Relaxed point defects in ZrTaN3 (Pnma)

Each is one defect in a periodic cell, named by the atoms that it adds and removes. Nearby atoms may have rearranged, and its site needn't be the most stable one. Unless it was free, the lattice is the bulk crystal's, which may come from another functional.

One N vacancy (N71Ta24Zr24, charge +3), loosely relaxed in r2SCAN:
119
Lattice="5.7356 -9.2843 0 5.7356 9.2843 0 0 0 12.0896" pbc="T T T"
Ta 4.271 -3.872 0.589
Ta 4.255 -0.773 0.611
Ta 10.002 -0.771 0.612
Ta 4.255 2.321 0.61
Ta 10.001 2.318 0.613
Ta 4.27 5.418 0.589
N 6.479 -6.961 0.737
N 6.472 -3.857 0.744
N 0.744 -0.776 0.737
N 6.472 5.405 0.744
N 6.449 -0.761 0.761
N 6.449 2.308 0.761
N 3.044 -2.323 1.209
N 8.788 -2.315 1.224
N 3.026 0.772 1.183
N 8.785 0.772 1.224
N 3.043 3.868 1.209
N 8.787 3.86 1.225
Zr 6.657 -5.404 2.424
Zr 6.641 -2.308 2.449
Zr 0.935 0.773 2.422
Zr 6.641 3.855 2.449
Zr 6.658 6.95 2.424
Zr 6.602 0.773 2.455
N 4.936 -6.978 2.605
N 4.912 -3.858 2.59
N 4.888 -0.758 2.634
N 10.672 -0.762 2.605
N 4.889 2.303 2.634
N 4.912 5.403 2.591
N 2.057 -0.796 3.44
N 2.057 2.34 3.439
N 7.792 -3.855 3.451
N 7.794 -0.763 3.453
N 7.794 2.308 3.453
N 7.792 5.4 3.452
Zr 3.786 -5.418 3.575
Zr 3.782 -2.335 3.588
Zr 9.521 -2.32 3.575
Zr 9.503 0.772 3.569
Zr 3.783 3.88 3.589
Zr 3.718 0.774 3.679
N 5.916 -5.37 4.764
N 5.902 -2.293 4.827
N 5.901 3.838 4.828
N 5.916 6.917 4.767
N 5.914 0.773 4.854
N 6.022 -8.511 4.962
N 3.622 -3.883 5.308
N 9.396 -0.769 5.299
N 9.396 2.315 5.298
N 3.622 5.429 5.306
Ta 7.032 -6.822 5.4
Ta 7.155 -3.807 5.445
Ta 1.297 -0.913 5.402
Ta 7.188 -0.771 5.433
Ta 7.189 2.316 5.433
Ta 7.156 5.352 5.446
N 3.484 -0.665 5.468
N 3.484 2.211 5.468
Ta 4.63 0.772 6.638
Ta 10.095 0.774 6.629
Ta 4.351 -5.408 6.657
Ta 4.292 -2.32 6.654
Ta 4.293 3.866 6.652
Ta 4.351 6.952 6.656
N 7.835 -5.379 6.796
N 2.099 -2.361 6.797
N 7.878 -2.305 6.777
N 7.897 0.773 6.777
N 7.878 3.849 6.777
N 5.679 -6.977 7.238
N 5.679 8.522 7.239
N 5.555 -3.865 7.251
N 5.617 -0.82 7.288
N 5.616 2.366 7.288
N 5.556 5.411 7.252
N 3.524 0.774 8.394
Zr 7.692 -3.83 8.491
Zr 7.706 -0.763 8.496
Zr 7.707 2.308 8.497
Zr 7.692 5.375 8.493
N 3.702 -5.438 8.628
N 3.684 -2.333 8.635
N 9.438 -2.299 8.628
Zr 1.927 -0.866 8.559
N 9.45 0.773 8.623
Zr 1.927 2.412 8.558
N 3.683 3.88 8.633
N 0.815 0.773 9.443
N 6.551 -5.376 9.506
N 6.545 -2.306 9.485
N 6.533 0.774 9.473
N 6.544 3.852 9.485
N 6.551 6.922 9.506
Zr 4.828 -3.868 9.645
Zr 4.809 -0.776 9.631
Zr 4.808 2.321 9.63
Zr 4.827 5.413 9.645
Zr 4.823 -6.973 9.661
Zr 10.558 -0.765 9.661
N 2.675 -0.783 10.823
N 2.676 2.329 10.824
N 2.689 -3.887 10.864
N 8.425 -3.852 10.865
N 8.415 -0.761 10.87
N 8.415 2.308 10.87
N 4.995 -5.422 11.342
N 4.991 -2.311 11.326
N 4.959 0.772 11.297
N 10.743 0.772 11.331
N 4.991 3.854 11.326
N 4.995 6.965 11.341
Ta 7.196 -5.406 11.497
Ta 1.459 -2.334 11.497
Ta 7.197 -2.315 11.482
Ta 1.462 0.773 11.474
Ta 7.18 0.772 11.482
Ta 7.196 3.859 11.482

One N vacancy (N71Ta24Zr24, charge +2, atomic moments summing to 0.6 μB), loosely relaxed in r2SCAN:
119
Lattice="5.7356 -9.2843 0 5.7356 9.2843 0 0 0 12.0896" pbc="T T T"
Ta 4.276 -3.869 0.6
Ta 4.261 -0.777 0.607
Ta 9.996 -0.777 0.604
Ta 4.261 2.324 0.608
Ta 9.996 2.324 0.604
Ta 4.276 5.415 0.6
N 6.473 -6.944 0.73
N 6.471 -3.866 0.744
N 0.737 -0.794 0.731
N 6.471 5.414 0.744
N 6.464 -0.776 0.753
N 6.464 2.323 0.752
N 3.043 -2.323 1.227
N 8.794 -2.319 1.229
N 3.022 0.772 1.202
N 8.769 0.772 1.213
N 3.042 3.868 1.226
N 8.794 3.864 1.229
Zr 0.908 0.773 2.339
Zr 6.639 -2.328 2.439
Zr 6.637 3.873 2.439
Zr 6.646 -5.433 2.459
Zr 6.596 0.773 2.457
Zr 6.647 6.979 2.46
N 4.933 -7.009 2.619
N 4.921 -3.874 2.602
N 4.889 -0.765 2.6
N 10.668 -0.731 2.619
N 4.89 2.309 2.599
N 4.921 5.419 2.601
N 7.789 -3.87 3.439
N 7.766 -0.782 3.445
N 7.766 2.327 3.445
N 7.789 5.412 3.439
N 1.986 -0.719 3.508
Zr 9.421 0.773 3.544
N 1.987 2.264 3.507
Zr 3.784 -5.428 3.58
Zr 3.78 -2.327 3.595
Zr 9.519 -2.311 3.582
Zr 3.717 0.773 3.622
Zr 3.78 3.872 3.595
N 5.923 -5.416 4.84
N 5.921 -2.317 4.814
N 5.918 0.773 4.832
N 5.921 3.862 4.816
N 5.923 6.962 4.84
N 3.617 -3.883 5.291
N 3.639 -0.795 5.3
N 9.399 -0.709 5.271
N 3.639 2.341 5.299
N 9.399 2.257 5.271
N 3.617 5.43 5.291
Ta 7.135 -3.825 5.412
Ta 7.142 -0.761 5.436
Ta 7.143 2.308 5.436
Ta 7.135 5.374 5.412
Ta 7.218 -6.85 5.553
Ta 1.485 -0.89 5.553
Ta 4.343 -5.411 6.612
Ta 4.344 0.773 6.644
Ta 4.344 6.956 6.613
Ta 4.374 -2.325 6.666
N 2.096 0.771 6.747
Ta 10.02 0.774 6.699
Ta 4.374 3.869 6.665
N 7.895 -5.413 6.783
N 2.158 -2.326 6.786
N 7.879 -2.307 6.769
N 7.841 0.772 6.807
N 7.88 3.852 6.768
N 5.61 -6.998 7.153
N 5.608 8.544 7.153
N 5.576 -3.872 7.257
N 5.567 -0.771 7.267
N 5.567 2.318 7.268
N 5.575 5.418 7.257
Zr 7.697 -3.856 8.49
Zr 1.966 -0.772 8.526
Zr 7.695 -0.771 8.495
Zr 1.967 2.316 8.526
Zr 7.696 2.317 8.494
Zr 7.697 5.402 8.491
N 3.705 -5.434 8.619
N 3.688 -2.324 8.636
N 9.44 -2.304 8.619
N 3.671 0.772 8.617
N 3.686 3.871 8.635
N 9.426 0.773 8.657
N 6.554 -5.419 9.475
N 6.557 -2.32 9.487
N 0.81 0.773 9.482
N 6.557 0.774 9.5
N 6.557 3.866 9.486
N 6.553 6.965 9.476
Zr 4.828 -3.873 9.639
Zr 4.827 5.418 9.638
Zr 4.827 -6.957 9.666
Zr 4.835 -0.776 9.653
Zr 10.564 -0.782 9.666
Zr 4.833 2.321 9.652
N 2.685 2.323 10.849
N 2.69 -3.873 10.861
N 8.425 -3.865 10.861
N 2.687 -0.777 10.85
N 8.434 -0.775 10.88
N 8.434 2.321 10.881
N 4.997 -5.414 11.33
N 4.994 -2.32 11.335
N 4.991 0.772 11.34
N 10.74 0.772 11.349
N 4.994 3.864 11.335
N 4.996 6.958 11.33
Ta 7.192 -5.411 11.487
Ta 1.457 -2.329 11.487
Ta 7.203 -2.323 11.48
Ta 1.48 0.772 11.468
Ta 7.193 0.772 11.507
Ta 7.202 3.868 11.48
